Relaxed crystal structures

ZrCo2Si2 (I4/mmm), relaxed in revTPSS:
{"group": "I4/mmm", "cell": {"a": 3.702, "c": 9.584}, "sites": [["Zr", "2a", 0, 0, 0], ["Co", "4d", 0, 0.5, 0.25], ["Si", "4e", 0, 0, 0.3781]]}
